Relaxed surfaces of Sc4ON3 (Pm-3m)

Miller indices refer to the conventional cell with roughly a = 4.5 Å. A slab's termination, or an adsorbate's site, needn't be the most stable one. Unless it was free, the lattice is the bulk crystal's, which may come from another functional.

A (100) slab with Sc4O2 beyond the crystal's formula (N12O6Sc20), relaxed in r2SCAN:
38
Lattice="6.3324 0 0 0 6.3324 0 0 0 23.8554" pbc="T T F"
N 0 0 7.434
O 3.166 0 7.479
Sc 1.525 1.525 7.54
Sc 4.807 1.525 7.54
O 0 3.166 7.479
Sc 1.525 4.807 7.54
Sc 4.807 4.807 7.54
Sc 0 0 9.741
Sc 3.166 0 9.705
N 1.587 1.587 9.655
N 4.745 1.587 9.655
Sc 0 3.166 9.705
N 1.587 4.745 9.655
N 4.745 4.745 9.655
Sc 3.166 3.166 9.771
N 0 0 11.928
O 3.166 0 11.928
Sc 1.572 1.572 11.928
Sc 4.76 1.572 11.928
O 0 3.166 11.928
N 3.166 3.166 11.928
Sc 1.572 4.76 11.928
Sc 4.76 4.76 11.928
Sc 0 0 14.114
Sc 3.166 0 14.15
Sc 0 3.166 14.15
Sc 3.166 3.166 14.084
N 1.587 1.587 14.2
N 4.745 1.587 14.2
N 1.587 4.745 14.2
N 4.745 4.745 14.2
Sc 1.525 1.525 16.315
Sc 4.807 1.525 16.315
Sc 1.525 4.807 16.315
Sc 4.807 4.807 16.315
N 0 0 16.421
O 3.166 0 16.376
O 0 3.166 16.376

A (100) slab with NSc8O3 beyond the crystal's formula (N16O8Sc28), relaxed in r2SCAN:
52
Lattice="6.3324 0 0 0 6.3324 0 0 0 28.3331" pbc="T T F"
Sc 1.498 4.835 7.336
N 6.331 0.002 7.385
O 0.018 3.188 7.415
O 3.144 6.315 7.415
Sc 4.804 1.528 7.468
Sc 1.526 1.553 7.538
Sc 4.78 4.807 7.538
Sc 3.208 0.039 9.655
Sc 6.288 0.045 9.703
N 1.587 1.59 9.655
N 4.746 1.586 9.659
Sc 3.21 3.122 9.743
Sc 6.293 3.124 9.655
N 4.743 4.746 9.655
Sc 1.577 1.579 11.914
Sc 4.756 1.577 11.922
O 0.006 3.173 11.931
N 3.158 3.175 11.909
Sc 4.754 4.756 11.914
N 0.01 6.322 11.923
O 3.16 6.326 11.931
Sc 1.578 4.755 12.024
Sc 0 0 14.167
Sc 3.166 0 14.167
N 1.585 1.585 14.167
N 4.749 1.583 14.18
Sc 0 3.166 14.167
Sc 3.166 3.166 14.167
N 1.583 4.749 14.153
N 4.748 4.748 14.167
Sc 4.755 1.578 16.309
O 3.173 0.006 16.402
N 6.322 0.01 16.41
Sc 1.579 1.577 16.419
N 3.175 3.158 16.424
O 6.326 3.16 16.402
Sc 1.577 4.756 16.411
Sc 4.756 4.754 16.419
Sc 3.122 3.21 18.59
Sc 0.045 6.288 18.63
N 1.59 1.587 18.678
Sc 0.039 3.208 18.678
N 1.586 4.746 18.674
N 4.746 4.743 18.678
Sc 3.124 6.293 18.678
Sc 1.553 1.526 20.795
Sc 4.807 4.78 20.795
O 3.188 0.018 20.918
O 6.315 3.144 20.918
Sc 1.528 4.804 20.865
N 0.002 6.331 20.948
Sc 4.835 1.498 20.997

A (100) slab with N2Sc12O4 beyond the crystal's formula (N14O8Sc28), relaxed in r2SCAN:
50
Lattice="6.3324 0 0 0 6.3324 0 0 0 28.3331" pbc="T T F"
O 3.134 0 7.407
N 6.321 0 7.369
Sc 1.51 1.524 7.429
O 0.005 3.166 7.403
Sc 1.51 4.808 7.429
Sc 4.789 1.527 7.489
Sc 4.789 4.806 7.489
Sc 3.24 0 9.645
Sc 6.272 3.166 9.645
Sc 6.254 0 9.69
N 4.744 1.589 9.652
Sc 3.256 3.166 9.744
N 4.744 4.743 9.652
N 0.023 0 11.907
O 3.155 0 11.921
Sc 4.756 1.575 11.921
O 0.011 3.166 11.918
N 3.147 3.166 11.896
Sc 4.756 4.758 11.921
Sc 1.578 1.578 12.018
Sc 1.578 4.755 12.018
Sc 0 0 14.167
Sc 3.166 0 14.167
N 1.584 1.583 14.159
N 4.749 1.583 14.174
Sc 0 3.166 14.167
Sc 3.166 3.166 14.167
N 1.584 4.749 14.159
N 4.749 4.749 14.174
Sc 4.755 1.578 16.315
Sc 4.755 4.755 16.315
O 3.178 0 16.412
N 6.309 0 16.426
Sc 1.577 1.575 16.412
N 3.186 3.166 16.437
O 6.321 3.166 16.415
Sc 1.577 4.758 16.412
Sc 0.078 0 18.643
Sc 3.076 3.166 18.589
Sc 3.092 0 18.688
N 1.588 1.589 18.681
Sc 0.06 3.166 18.688
N 1.588 4.743 18.681
Sc 1.544 1.527 20.844
Sc 1.544 4.806 20.844
O 3.199 0 20.926
Sc 4.823 1.524 20.904
O 6.327 3.166 20.93
Sc 4.823 4.808 20.904
N 0.011 0 20.964

A (100) slab with NSc2O beyond the crystal's formula (N7O3Sc10), relaxed in r2SCAN:
20
Lattice="4.4777 0 0 0 4.4777 0 0 0 23.8554" pbc="T T F"
N 0 0 7.413
O 2.239 2.239 7.496
Sc 2.239 0 7.556
Sc 0 2.239 7.556
Sc 0 0 9.723
N 2.239 0 9.657
N 0 2.239 9.657
Sc 2.239 2.239 9.729
N 0 0 11.928
Sc 2.239 0 11.928
Sc 0 2.239 11.928
O 2.239 2.239 11.928
Sc 0 0 14.133
Sc 2.239 2.239 14.126
N 2.239 0 14.199
N 0 2.239 14.199
Sc 2.239 0 16.3
Sc 0 2.239 16.3
N 0 0 16.443
O 2.239 2.239 16.359
